Relaxed structures: NaO

In NaO, every O atom was replaced by S or Se. Each began in the structure of NaO, and the atoms and the lattice relaxed within its symmetry.

NaO (Cmce), relaxed in PBEsol (VASP):
{"group": "Cmce", "cell": {"a": 6.014, "b": 6.155, "c": 5.597}, "sites": [["Na", "8e", 0.25, 0.1543, 0.75], ["O", "8f", 0, 0.0958, 0.4147]]}

NaO (Cmce), relaxed in r2SCAN (GPAW):
{"group": "Cmce", "cell": {"a": 5.989, "b": 6.167, "c": 5.567}, "sites": [["Na", "8e", 0.25, 0.1532, 0.75], ["O", "8f", 0, 0.0968, 0.4155]]}

NaO (Cmce), relaxed in LDA (SIESTA):
{"group": "Cmce", "cell": {"a": 5.92, "b": 6.053, "c": 5.433}, "sites": [["Na", "8e", 0.25, 0.1537, 0.75], ["O", "8f", 0, 0.0967, 0.4127]]}

NaS (Cmce), relaxed in PBEsol (VASP):
{"group": "Cmce", "cell": {"a": 7.663, "b": 7.808, "c": 5.865}, "sites": [["Na", "8e", 0.25, 0.1457, 0.75], ["S", "8f", 0, 0.0972, 0.3709]]}

NaS (Cmce), relaxed in r2SCAN (GPAW):
{"group": "Cmce", "cell": {"a": 7.657, "b": 7.773, "c": 6.073}, "sites": [["Na", "8e", 0.25, 0.1461, 0.75], ["S", "8f", 0, 0.0977, 0.3752]]}

NaS (Cmce), relaxed in HSE06 (VASP) (doubtful: it relaxed to a cell whose proportions differ from the given one's by over 8%):
{"group": "Cmce", "cell": {"a": 7.651, "b": 7.587, "c": 6.488}, "sites": [["Na", "8e", 0.25, 0.1494, 0.75], ["S", "8f", 0, 0.095, 0.3808]]}

NaSe (Cmce), relaxed in PBEsol (VASP):
{"group": "Cmce", "cell": {"a": 8.168, "b": 8.614, "c": 5.317}, "sites": [["Na", "8e", 0.25, 0.1345, 0.75], ["Se", "8f", 0, 0.1081, 0.3432]]}

NaSe (Cmce), relaxed in r2SCAN (GPAW) (doubtful: it relaxed to a cell whose proportions differ from the given one's by over 8%):
{"group": "Cmce", "cell": {"a": 8.132, "b": 8.442, "c": 5.771}, "sites": [["Na", "8e", 0.25, 0.1383, 0.75], ["Se", "8f", 0, 0.1041, 0.3518]]}

NaSe (Cmce), relaxed in LDA (SIESTA) (doubtful: it relaxed to a cell whose proportions differ from the given one's by over 8%):
{"group": "Cmce", "cell": {"a": 8.115, "b": 8.761, "c": 4.82}, "sites": [["Na", "8e", 0.25, 0.1301, 0.75], ["Se", "8f", 0, 0.1152, 0.3242]]}
